Relaxed structures from a DFT study of Se on In's site in free-standing monolayer InSe

They can include metastable forms and reference structures, such as a clean host or a free molecule. Learned potentials proposed many of the starting structures, and made any amorphous part.

A slab (In71Se73, charge +1), relaxed in HSE06:
144
Lattice="24.2335 0 0 -12.1167 20.9868 0 0 0 21" pbc="T T F"
Se 12.212 16.169 7.346
Se -9.813 19.735 7.33
Se 10.276 19.718 7.396
Se -7.93 16.23 7.533
Se 7.954 16.258 7.54
Se 14.19 12.751 7.647
Se -5.933 19.828 7.617
Se 8.069 9.313 7.736
Se 12.135 9.302 7.733
Se -5.992 12.752 7.709
Se 6.02 12.79 7.711
Se 10.086 12.787 7.653
Se -3.958 16.294 7.698
Se 12.156 2.347 7.808
Se 3.993 2.41 7.809
Se 8.096 2.357 7.76
Se 6.052 5.845 7.778
Se 10.112 5.835 7.775
Se 14.17 5.814 7.826
Se -4.001 9.247 7.835
Se 4.021 9.307 7.783
Se 16.2 9.268 7.784
Se -1.985 12.777 7.772
Se 2.01 12.794 7.772
Se 0.036 16.317 7.769
Se 4.027 16.321 7.775
Se -1.949 19.83 7.754
Se 2.092 19.843 7.85
Se 16.211 2.334 7.922
Se 0 2.371 7.896
Se 18.226 5.748 7.929
Se 2.003 5.791 7.91
Se 0 9.262 7.852
Se 6.095 19.827 7.885
Se -1.991 5.699 8.04
Se 20.286 2.291 8.147
In 10.165 17.304 8.501
In -11.82 20.836 8.518
In -10.02 17.405 8.586
In 12.155 13.946 8.824
In 8.333 20.782 8.783
In -7.972 20.981 8.844
In -8.025 13.947 8.885
In 8.063 13.959 8.889
In -6 17.492 8.865
In 8.128 0.011 8.979
In 6.071 3.518 9.028
In 10.105 3.512 9.035
In 8.077 6.996 9.021
In 12.124 6.996 9.034
In -6.021 10.457 9.034
In 6.05 10.471 9.001
In 10.101 10.472 8.959
In 14.162 10.46 8.979
In -4.008 13.97 8.978
In 0.008 13.978 9.027
In 4.028 13.96 9
In 6.069 17.428 9
In -1.989 17.49 9
In 12.14 0.018 9.053
In 14.136 3.511 9.109
In 4.043 6.993 9.078
In 16.18 6.975 9.097
In -2.002 10.466 9.079
In 2.018 10.47 9.06
In 2.021 17.482 9.055
In 16.174 0.02 9.162
In -4.007 6.966 9.18
In 0.03 6.975 9.202
In 2.03 3.492 9.27
In 18.17 3.478 9.261
In -1.904 3.434 9.432
Se 0.632 0.333 11.042
Se 9.356 20.159 11.149
In 9.972 17.343 11.27
In 14.088 17.464 11.368
In 4.142 0.042 11.635
In 12.093 14.071 11.631
In -8.095 14.041 11.683
In 8.067 14.005 11.698
In -6.067 17.525 11.666
In 8.072 0.021 11.783
In 6.052 3.527 11.827
In 10.078 3.526 11.836
In 8.074 7.018 11.822
In 12.101 7.034 11.834
In -6.07 10.542 11.832
In 6.068 10.518 11.8
In 10.097 10.519 11.758
In 14.114 10.55 11.777
In -4.05 14.012 11.775
In -0.012 14.002 11.827
In 4.026 13.988 11.799
In -2.041 17.503 11.8
In 6.032 17.472 11.803
In 12.058 0.028 11.85
In 14.084 3.544 11.911
In 4.047 7.036 11.876
In 16.124 7.06 11.895
In -2.022 10.519 11.879
In 2.024 10.511 11.862
In 1.984 17.489 11.851
In 16.013 0.057 11.958
In 0.028 7.027 12.004
In -4.04 7.055 11.969
In 1.905 3.482 12.09
In 18.083 3.603 12.052
In -1.799 3.491 12.241
Se -10.259 19.899 12.479
In 19.815 0.183 12.748
Se 12.023 16.526 12.727
Se -8.199 16.44 12.828
Se 10.116 12.906 12.937
Se 14.087 12.943 12.942
Se 8.169 16.404 12.917
Se 4.077 2.261 13.046
Se 8.099 9.373 13.05
Se 12.107 9.391 13.049
Se -6.115 12.912 13.019
Se 6.095 12.882 13.026
Se -4.102 16.355 12.999
Se -6.07 19.804 12.994
Se 8.071 2.333 13.066
Se 12.074 2.346 13.127
Se 6.081 5.847 13.099
Se 10.092 5.859 13.085
Se 14.102 5.882 13.138
Se 4.076 9.393 13.104
Se 16.115 9.42 13.089
Se -2.048 12.878 13.083
Se 2.022 12.864 13.088
Se -0.037 16.334 13.087
Se 4.035 16.321 13.074
Se -2.064 19.823 13.074
Se 1.922 19.81 13.146
Se 16.076 2.358 13.243
Se 2.093 5.923 13.211
Se 18.123 5.938 13.234
Se -4.073 9.421 13.153
Se 0.005 9.408 13.166
Se -2.047 5.942 13.263
Se 5.763 19.679 13.368
Se 20.129 2.562 13.481
Se 0.078 2.591 13.67

A slab (In71Se73, net moment 1 μB), relaxed in HSE06:
144
Lattice="24.2335 0 0 -12.1167 20.9868 0 0 0 21" pbc="T T F"
Se -9.95 19.741 7.692
Se -8.03 16.272 7.777
Se -4.017 16.31 7.846
Se 12.036 16.288 7.803
Se -6.002 19.816 7.787
Se 8.088 2.335 7.866
Se 12.131 2.33 7.877
Se 16.171 2.323 7.904
Se 20.201 2.296 7.945
Se 0.009 2.386 7.948
Se 4.03 2.363 7.867
Se -2.013 5.807 7.932
Se 2.016 5.839 7.887
Se 6.055 5.837 7.877
Se 10.101 5.828 7.871
Se 14.145 5.821 7.883
Se 18.186 5.812 7.908
Se -4.034 9.31 7.891
Se -0.003 9.314 7.901
Se 4.033 9.328 7.881
Se 8.072 9.321 7.868
Se 12.116 9.317 7.866
Se 16.162 9.312 7.876
Se -6.048 12.8 7.858
Se -2.012 12.813 7.872
Se 2.019 12.821 7.884
Se 6.046 12.82 7.871
Se 10.077 12.807 7.859
Se 14.134 12.808 7.851
Se 0.013 16.318 7.875
Se 4.05 16.327 7.902
Se 8.07 16.323 7.91
Se -1.994 19.82 7.864
Se 2.04 19.817 7.888
Se 6.096 19.823 7.945
Se 10.044 19.762 7.972
In -12.022 20.894 8.731
In 14.129 17.395 8.936
In 4.108 0.003 9.045
In 12.137 -0.001 9.132
In 6.074 3.505 9.121
In 10.111 3.498 9.125
In 14.147 3.492 9.143
In 4.037 7.003 9.139
In 8.083 6.996 9.127
In 12.122 6.99 9.128
In 16.16 6.985 9.144
In -2.022 10.489 9.143
In 2.018 10.493 9.142
In 6.058 10.493 9.128
In 10.094 10.482 9.12
In 14.136 10.479 9.118
In 18.177 10.479 9.134
In -4.035 13.981 9.11
In 0 13.988 9.133
In 4.038 13.99 9.142
In 8.064 13.978 9.133
In 12.104 13.97 9.095
In 16.163 13.969 9.093
In -6.046 17.492 9.057
In -2.008 17.485 9.115
In 2.026 17.487 9.146
In -4.018 20.981 9.104
In 2.064 3.538 9.202
In 18.178 3.486 9.177
In 22.169 3.494 9.22
In 0.007 6.99 9.171
In 20.195 6.989 9.165
In 6.061 17.485 9.19
In 4.051 20.978 9.166
In 20.168 0.013 9.314
In 10.087 17.403 9.255
Se 0.806 0.473 11.259
In 14.047 17.396 11.713
In 4.148 0.028 11.832
In 8.089 0 11.908
In 12.122 0 11.93
In 6.071 3.509 11.921
In 10.108 3.5 11.923
In 14.143 3.494 11.942
In 4.045 7.022 11.94
In 8.084 6.998 11.925
In 12.121 6.995 11.928
In 16.157 6.994 11.943
In -2.032 10.505 11.941
In 2.015 10.502 11.941
In 6.06 10.501 11.925
In 10.097 10.491 11.919
In 14.134 10.494 11.917
In 18.16 10.508 11.933
In -4.051 13.997 11.908
In -0.011 13.995 11.932
In 4.032 13.991 11.942
In 8.061 13.991 11.93
In 12.094 13.992 11.898
In 16.133 14.015 11.895
In -6.068 17.508 11.859
In -2.029 17.49 11.914
In 2.01 17.488 11.945
In 18.184 3.48 11.978
In 22.182 3.51 12.011
In 2.035 3.583 11.993
In 0.006 7.01 11.973
In 20.184 7.009 11.965
In 6.055 17.487 11.992
In 4.044 20.974 11.964
In 10.059 17.585 12.058
In 8.175 20.912 12.116
Se -10.268 19.93 12.728
Se 14.128 12.838 13.149
Se -4.075 16.336 13.143
Se -8.145 16.406 13.081
Se 4.053 2.309 13.157
Se 8.082 2.328 13.167
Se 12.114 2.33 13.186
Se 16.145 2.328 13.211
Se 0.015 2.425 13.233
Se 6.064 5.832 13.18
Se 10.1 5.829 13.18
Se 14.133 5.831 13.19
Se 18.168 5.834 13.209
Se -2.024 5.862 13.229
Se 4.045 9.347 13.192
Se 8.079 9.328 13.177
Se 12.118 9.33 13.175
Se 16.147 9.336 13.185
Se -4.056 9.353 13.2
Se -0.01 9.352 13.202
Se -2.041 12.842 13.183
Se 2.004 12.831 13.192
Se 6.049 12.815 13.19
Se 10.096 12.821 13.167
Se -6.086 12.86 13.163
Se -0.025 16.325 13.184
Se 4.011 16.31 13.207
Se 8.052 16.274 13.222
Se 12.144 16.317 13.151
Se -6.044 19.807 13.171
Se -2.026 19.82 13.17
Se 2 19.817 13.2
Se 6.017 19.809 13.245
Se 20.184 2.337 13.263
Se 2.044 5.906 13.257
Se 10.119 19.793 13.308

A slab (In71Se73, net moment 1 μB), relaxed in HSE06:
144
Lattice="24.2335 0 0 -12.1167 20.9868 0 0 0 21" pbc="T T F"
Se 12.213 16.148 7.336
Se -9.808 19.721 7.318
Se 10.252 19.684 7.364
Se -7.93 16.22 7.55
Se 7.938 16.246 7.559
Se -5.937 19.821 7.638
Se -5.993 12.738 7.733
Se 14.192 12.733 7.663
Se 6.015 12.776 7.723
Se 10.084 12.771 7.663
Se -3.959 16.286 7.723
Se 8.105 2.344 7.786
Se 3.993 2.397 7.829
Se 6.055 5.831 7.797
Se 10.121 5.816 7.802
Se 16.205 9.242 7.818
Se 4.018 9.293 7.801
Se 8.07 9.297 7.754
Se 12.14 9.28 7.756
Se -1.988 12.766 7.799
Se 2.006 12.783 7.793
Se 0.041 16.312 7.806
Se 4.027 16.317 7.815
Se -1.941 19.822 7.792
Se 12.175 2.33 7.854
Se -0.012 2.368 7.925
Se 2 5.78 7.923
Se 14.185 5.786 7.869
Se -4.003 9.227 7.872
Se -0.005 9.248 7.874
Se 2.118 19.837 7.9
Se 6.124 19.817 7.942
Se 16.247 2.304 8.019
Se 18.237 5.705 7.983
Se -1.996 5.678 8.086
Se 20.304 2.251 8.173
In 10.166 17.283 8.522
In -11.864 20.807 8.457
In -10.034 17.397 8.584
In 12.153 13.942 8.829
In -8.029 13.938 8.902
In 8.059 13.955 8.9
In -6.004 17.486 8.885
In 8.373 20.746 8.894
In -7.995 20.965 8.863
In 6.072 3.501 9.047
In 8.083 6.98 9.04
In 14.166 10.443 8.999
In 6.049 10.462 9.015
In 10.104 10.461 8.972
In -4.012 13.96 9.001
In 4.028 13.954 9.022
In -1.989 17.48 9.03
In -3.991 20.984 9.005
In 10.12 3.493 9.065
In 16.201 6.943 9.138
In 4.038 6.976 9.093
In 12.138 6.975 9.062
In -6.022 10.442 9.063
In -2.005 10.452 9.105
In 2.013 10.458 9.078
In 0.008 13.969 9.053
In 6.074 17.424 9.061
In 2.029 17.482 9.102
In 0.048 20.984 9.096
In 14.164 3.483 9.167
In 20.221 6.942 9.228
In 0.025 6.957 9.226
In 2.022 3.475 9.29
In 4.1 20.973 9.269
In 18.222 3.43 9.37
In -1.924 3.405 9.498
Se 0.705 0.389 10.948
Se 9.436 20.133 11.217
In 9.95 17.424 11.284
In 14.059 17.482 11.366
In 12.079 14.089 11.634
In 4.116 0.027 11.654
In -8.109 14.043 11.697
In 8.064 14.02 11.705
In -6.081 17.522 11.685
In 8.059 0.009 11.808
In 6.048 3.513 11.844
In 8.077 7.006 11.839
In 6.069 10.516 11.812
In 10.098 10.516 11.77
In 14.111 10.549 11.795
In -4.059 14.005 11.798
In 4.023 13.982 11.819
In -2.049 17.492 11.829
In 12.064 0.007 11.892
In 10.088 3.509 11.865
In 4.044 7.025 11.889
In 12.111 7.018 11.861
In 16.135 7.048 11.935
In -6.076 10.537 11.861
In -2.025 10.51 11.905
In 2.019 10.499 11.878
In -0.016 13.991 11.852
In 1.982 17.482 11.9
In 6.017 17.516 11.867
In 14.116 3.516 11.965
In -4.043 7.045 12.019
In 0.02 7.012 12.026
In 1.884 3.48 12.107
In 3.929 20.969 12.065
In 19.469 0.392 12.159
In 18.168 3.596 12.163
In -1.869 3.444 12.318
Se -10.315 19.922 12.462
Se 12.009 16.532 12.723
Se -8.223 16.447 12.828
Se 10.113 12.902 12.94
Se 14.072 12.945 12.948
Se 8.172 16.394 12.916
Se -6.129 12.914 13.038
Se 6.098 12.872 13.036
Se -4.119 16.347 13.02
Se -6.088 19.796 13.018
Se 4.07 2.254 13.054
Se 8.067 2.323 13.087
Se 6.081 5.837 13.111
Se 10.093 5.849 13.107
Se 4.078 9.384 13.114
Se 8.099 9.364 13.059
Se 12.104 9.384 13.064
Se 16.105 9.424 13.112
Se 2.017 12.847 13.106
Se -2.057 12.871 13.105
Se -0.053 16.315 13.115
Se 4.024 16.292 13.104
Se -2.082 19.812 13.1
Se 12.074 2.333 13.161
Se 2.096 5.92 13.232
Se 14.104 5.874 13.172
Se -4.075 9.429 13.182
Se 0.005 9.4 13.186
Se 1.884 19.782 13.217
Se 16.094 2.342 13.284
Se -2.038 5.941 13.294
Se 18.119 5.97 13.303
Se 5.815 19.663 13.418
Se 20.153 2.51 13.551
Se 0.083 2.575 13.682

A slab (In71Se73, net moment 1 μB), relaxed in HSE06:
144
Lattice="24.2335 0 0 -12.1167 20.9868 0 0 0 21" pbc="T T F"
Se -8.018 16.257 7.546
Se -9.958 19.734 7.499
Se -6.031 12.789 7.641
Se 10.08 12.797 7.637
Se 14.144 12.795 7.627
Se -4.008 16.309 7.633
Se 12.071 16.275 7.56
Se -6.002 19.821 7.586
Se 8.07 2.344 7.68
Se 12.13 2.334 7.686
Se 16.189 2.334 7.721
Se 3.983 2.408 7.709
Se 6.047 5.834 7.691
Se 10.097 5.825 7.676
Se 14.15 5.818 7.687
Se 18.198 5.811 7.721
Se -4.015 9.295 7.698
Se 0.003 9.289 7.733
Se 4.024 9.314 7.691
Se 8.068 9.313 7.667
Se 12.118 9.307 7.656
Se 16.172 9.302 7.67
Se -2.002 12.804 7.677
Se 2.02 12.813 7.686
Se 6.045 12.812 7.663
Se 0.017 16.321 7.67
Se 4.045 16.327 7.681
Se 8.059 16.307 7.652
Se -1.993 19.827 7.664
Se 2.045 19.829 7.694
Se 6.092 19.834 7.715
Se 10.067 19.781 7.69
Se 20.261 2.354 7.811
Se -1.992 5.754 7.842
Se 1.998 5.779 7.815
Se 0.007 2.321 7.854
In 14.156 17.382 8.728
In -11.993 20.836 8.652
In 4.105 0.027 8.802
In -6.045 17.482 8.836
In 8.099 0.002 8.907
In 12.135 0.003 8.938
In 6.053 3.51 8.948
In 10.102 3.498 8.933
In 8.075 6.988 8.934
In 12.122 6.983 8.927
In 16.169 6.98 8.948
In -6.042 10.468 8.924
In 6.05 10.482 8.925
In 10.094 10.472 8.907
In 14.143 10.468 8.902
In -8.058 13.955 8.866
In -4.028 13.978 8.901
In 0.005 13.989 8.931
In 4.038 13.988 8.929
In 8.069 13.972 8.904
In 12.112 13.958 8.862
In 10.093 17.424 8.911
In -2.006 17.489 8.908
In 2.027 17.491 8.936
In 6.064 17.487 8.94
In 16.176 0.001 8.966
In 20.199 0.015 9.017
In 14.15 3.493 8.951
In 18.194 3.498 9.008
In -4.03 6.982 8.997
In 4.038 6.995 8.976
In -2.012 10.48 8.961
In 2.017 10.485 8.96
In 0.004 6.99 9.065
In -2.005 3.47 9.218
In 2.018 3.488 9.174
Se -11.935 20.93 11.315
In 14.101 17.349 11.505
In 4.104 0.097 11.583
In -6.073 17.501 11.635
In 8.067 0.009 11.71
In 12.114 0.006 11.737
In 6.037 3.515 11.75
In 10.095 3.498 11.732
In 8.077 6.993 11.733
In 12.119 6.989 11.726
In 16.159 6.993 11.748
In -6.066 10.511 11.722
In 6.062 10.507 11.724
In 10.097 10.481 11.705
In 14.136 10.483 11.701
In -4.047 14.005 11.699
In -0.004 14.007 11.73
In 4.039 14.001 11.728
In 8.075 13.988 11.703
In 12.104 13.968 11.664
In 16.149 13.991 11.668
In -2.027 17.499 11.707
In 2.016 17.497 11.735
In 6.059 17.491 11.739
In 10.081 17.482 11.704
In 16.162 0.006 11.766
In 20.206 0.014 11.814
In 14.14 3.497 11.751
In 18.196 3.505 11.808
In -4.05 7.036 11.79
In 4.044 7.034 11.77
In -2.025 10.514 11.761
In 2.02 10.512 11.761
In 0 7.024 11.863
In -1.902 3.494 12.037
In 1.878 3.493 11.991
Se -10.237 19.84 12.533
Se 10.103 12.822 12.945
Se 14.133 12.833 12.926
Se -4.077 16.35 12.93
Se 12.135 16.31 12.904
Se -8.116 16.361 12.883
Se -6.116 19.816 12.915
Se 4.052 2.294 13.008
Se 8.07 2.327 12.975
Se 12.109 2.333 12.993
Se 16.146 2.333 13.022
Se 6.069 5.839 13.006
Se 10.1 5.829 12.984
Se 14.13 5.834 12.995
Se 18.161 5.851 13.036
Se 8.083 9.333 12.973
Se 12.119 9.331 12.965
Se 16.148 9.342 12.976
Se -4.065 9.388 13.016
Se -0.003 9.398 13.046
Se 4.059 9.375 13.01
Se 6.067 12.839 12.975
Se -6.08 12.86 12.953
Se -2.037 12.867 12.982
Se 2.018 12.858 12.992
Se -0.017 16.342 12.978
Se 4.036 16.329 12.986
Se 8.082 16.307 12.974
Se -2.042 19.824 12.97
Se 2.01 19.823 12.997
Se 6.055 19.805 13.02
Se 10.117 19.778 12.975
Se 20.173 2.32 13.094
Se -2.067 5.939 13.097
Se 2.071 5.927 13.08
Se 0.004 2.651 13.501

A slab (In71Se73, charge -1), relaxed in HSE06:
144
Lattice="24.2335 0 0 -12.1167 20.9868 0 0 0 21" pbc="T T F"
Se -9.92 19.71 7.404
Se -8.023 16.253 7.575
Se 12.029 16.285 7.631
Se -6.002 19.818 7.603
Se 8.071 2.336 7.699
Se 12.136 2.328 7.718
Se 6.042 5.825 7.709
Se 10.098 5.819 7.7
Se 14.153 5.81 7.723
Se -4.023 9.288 7.736
Se 4.021 9.316 7.714
Se 8.065 9.309 7.693
Se 12.116 9.303 7.687
Se 16.169 9.293 7.708
Se -6.041 12.785 7.675
Se -2.007 12.798 7.709
Se 2.019 12.813 7.723
Se 6.042 12.816 7.694
Se 10.073 12.796 7.67
Se 14.134 12.794 7.66
Se -4.009 16.303 7.659
Se 0.02 16.317 7.707
Se 4.056 16.33 7.737
Se -1.99 19.822 7.693
Se 2.057 19.821 7.733
Se 16.199 2.323 7.768
Se -0.005 2.363 7.818
Se 3.969 2.383 7.758
Se 1.997 5.793 7.818
Se 18.201 5.791 7.77
Se -0.005 9.286 7.765
Se 8.076 16.324 7.754
Se 6.131 19.836 7.826
Se 10.073 19.765 7.76
Se 20.266 2.306 7.912
Se -2 5.742 7.897
In -11.944 20.845 8.575
In 14.141 17.413 8.724
In -8.051 20.969 8.843
In 6.046 10.485 8.949
In 10.09 10.473 8.935
In 14.139 10.469 8.934
In -4.034 13.976 8.929
In 12.102 13.963 8.904
In 16.163 13.96 8.899
In -6.049 17.488 8.858
In -2.009 17.484 8.936
In -4.027 20.98 8.928
In 6.043 3.495 8.966
In 10.1 3.488 8.955
In 14.159 3.481 8.988
In 4.029 6.99 8.994
In 8.067 6.979 8.953
In 12.122 6.977 8.955
In 16.174 6.969 8.987
In 20.202 6.974 9.044
In -2.017 10.474 8.994
In 2.013 10.48 8.988
In 18.187 10.466 8.961
In 0.001 13.985 8.965
In 4.04 13.989 8.971
In 8.066 13.972 8.953
In 2.033 17.487 8.981
In 6.069 17.485 9.037
In 0.025 20.98 8.967
In 4.072 20.979 9.026
In 18.205 3.477 9.072
In 0.008 6.979 9.096
In 10.094 17.449 9.08
In 1.99 3.488 9.193
In 8.134 20.97 9.197
In -1.984 3.442 9.275
Se 0.596 0.383 11.074
In 14.045 17.431 11.505
In 4.06 0.018 11.63
In 8.058 0.001 11.731
In 6.053 10.5 11.746
In 10.092 10.483 11.733
In 14.132 10.488 11.732
In -4.059 14.003 11.727
In 8.06 13.982 11.747
In 12.092 13.984 11.703
In 16.122 14.02 11.699
In -6.082 17.51 11.658
In -2.038 17.494 11.735
In 6.027 3.497 11.764
In 10.091 3.49 11.753
In 14.147 3.486 11.787
In -4.054 7.03 11.836
In 4.034 7.025 11.788
In 8.069 6.983 11.752
In 12.117 6.985 11.753
In 16.162 6.984 11.786
In -2.033 10.507 11.794
In 2.013 10.502 11.788
In 18.157 10.518 11.759
In -0.014 14 11.763
In 4.033 13.994 11.771
In 2.01 17.49 11.781
In 6.058 17.487 11.837
In -0.006 20.982 11.765
In 4.046 20.975 11.822
In 18.212 3.477 11.869
In 0.005 7.008 11.897
In 10.058 17.603 11.892
In 1.864 3.481 12.007
In 8.217 20.903 12.01
In -1.887 3.458 12.102
Se -10.337 19.921 12.522
Se 12.154 16.307 12.938
Se -8.157 16.406 12.874
Se 4.046 2.269 12.995
Se 8.068 2.322 12.994
Se 12.103 2.327 13.017
Se 6.064 5.826 13.019
Se 10.095 5.823 13.004
Se 14.124 5.829 13.025
Se 8.077 9.322 12.992
Se 12.115 9.325 12.991
Se 16.141 9.34 13.007
Se 4.055 9.366 13.032
Se 2.003 12.845 13.022
Se 6.05 12.813 13.013
Se 10.098 12.811 12.981
Se 14.125 12.833 12.957
Se -6.1 12.875 12.978
Se -2.051 12.861 13.012
Se -4.089 16.344 12.955
Se -0.035 16.332 13.011
Se 4.006 16.307 13.044
Se 8.054 16.252 13.042
Se -6.089 19.805 12.958
Se -2.048 19.82 12.992
Se 1.987 19.815 13.04
Se 16.137 2.327 13.071
Se 18.156 5.845 13.079
Se -2.067 5.937 13.127
Se 2.079 5.934 13.117
Se -4.076 9.393 13.052
Se -0.01 9.392 13.073
Se 6.011 19.801 13.093
Se 20.18 2.318 13.16
Se 10.051 19.711 13.297
Se 0.027 2.706 13.596

A slab (In71Se73, charge -1), relaxed in HSE06:
144
Lattice="24.2335 0 0 -12.1167 20.9868 0 0 0 21" pbc="T T F"
Se -9.919 19.713 7.402
Se -8.021 16.256 7.575
Se 12.03 16.288 7.63
Se -6.001 19.821 7.604
Se 8.072 2.339 7.7
Se 12.137 2.33 7.717
Se 6.043 5.828 7.711
Se 10.098 5.822 7.701
Se 14.154 5.812 7.722
Se -4.021 9.291 7.736
Se 4.023 9.318 7.716
Se 8.066 9.311 7.693
Se 12.117 9.306 7.687
Se 16.17 9.296 7.708
Se -6.04 12.788 7.675
Se -2.006 12.801 7.709
Se 2.02 12.815 7.723
Se 6.043 12.818 7.695
Se 10.074 12.798 7.671
Se 14.135 12.797 7.659
Se -4.008 16.306 7.659
Se 0.021 16.32 7.707
Se 4.058 16.332 7.737
Se -1.989 19.825 7.693
Se 2.058 19.824 7.733
Se 16.199 2.326 7.767
Se -0.004 2.366 7.82
Se 3.97 2.385 7.761
Se 1.998 5.794 7.821
Se 18.202 5.794 7.769
Se -0.004 9.289 7.766
Se 8.077 16.327 7.753
Se 6.132 19.838 7.825
Se 10.072 19.767 7.757
Se 20.267 2.31 7.911
Se -1.998 5.745 7.896
In -11.945 20.847 8.573
In 14.142 17.416 8.723
In -8.051 20.971 8.843
In 10.091 10.476 8.936
In 14.14 10.472 8.933
In -4.033 13.979 8.929
In 12.104 13.967 8.903
In 16.165 13.962 8.898
In -6.047 17.491 8.858
In -2.008 17.487 8.936
In -4.026 20.982 8.929
In 6.044 3.498 8.968
In 10.101 3.491 8.955
In 14.16 3.484 8.987
In 4.03 6.992 8.996
In 8.069 6.982 8.954
In 12.123 6.98 8.954
In 16.175 6.972 8.986
In 20.203 6.976 9.044
In -6.045 10.469 8.96
In -2.016 10.477 8.994
In 2.014 10.482 8.989
In 6.047 10.487 8.95
In 0.003 13.987 8.965
In 4.041 13.991 8.972
In 8.067 13.975 8.953
In 2.034 17.49 8.981
In 6.07 17.488 9.037
In 0.026 20.983 8.967
In 4.073 20.981 9.025
In 18.206 3.48 9.071
In 0.009 6.981 9.097
In 10.095 17.452 9.078
In 1.991 3.49 9.197
In 8.134 20.974 9.195
In -1.985 3.445 9.275
Se 0.597 0.392 11.07
In 14.046 17.435 11.503
In 4.061 0.022 11.63
In 8.058 0.003 11.732
In 6.055 10.503 11.747
In 10.094 10.485 11.733
In 14.133 10.491 11.731
In -4.058 14.006 11.726
In 8.062 13.985 11.748
In 12.093 13.987 11.702
In 16.124 14.022 11.698
In -6.08 17.513 11.659
In -2.037 17.496 11.735
In 6.029 3.5 11.765
In 10.092 3.492 11.753
In 14.148 3.489 11.786
In -4.052 7.032 11.835
In 4.035 7.028 11.79
In 8.07 6.985 11.753
In 12.118 6.988 11.752
In 16.163 6.987 11.785
In -6.076 10.521 11.758
In -2.032 10.51 11.794
In 2.014 10.505 11.789
In -0.013 14.002 11.763
In 4.034 13.996 11.772
In 2.011 17.493 11.781
In 6.06 17.49 11.837
In -0.004 20.984 11.765
In 4.048 20.977 11.821
In 18.213 3.481 11.868
In 0.005 7.011 11.898
In 10.062 17.606 11.89
In 1.865 3.486 12.011
In 8.219 20.907 12.007
In -1.885 3.46 12.102
Se -10.34 19.926 12.517
Se 12.157 16.31 12.937
Se -8.156 16.409 12.873
Se 4.047 2.272 12.996
Se 8.07 2.325 12.995
Se 12.105 2.33 13.017
Se 6.065 5.829 13.021
Se 10.097 5.826 13.004
Se 14.126 5.832 13.025
Se 8.079 9.325 12.993
Se 12.116 9.328 12.991
Se 16.142 9.343 13.007
Se 4.056 9.37 13.033
Se 2.005 12.848 13.023
Se 6.052 12.816 13.014
Se 10.1 12.814 12.981
Se 14.127 12.836 12.957
Se -6.099 12.878 12.978
Se -2.05 12.865 13.012
Se -4.088 16.347 12.955
Se -0.033 16.335 13.011
Se 4.008 16.311 13.044
Se 8.057 16.257 13.042
Se -6.089 19.809 12.959
Se -2.047 19.822 12.992
Se 1.988 19.818 13.039
Se 16.139 2.33 13.07
Se 18.157 5.848 13.078
Se -2.066 5.94 13.128
Se 2.08 5.939 13.119
Se -4.075 9.396 13.051
Se -0.009 9.395 13.073
Se 6.015 19.804 13.092
Se 20.182 2.321 13.158
Se 10.058 19.717 13.291
Se 0.028 2.708 13.598
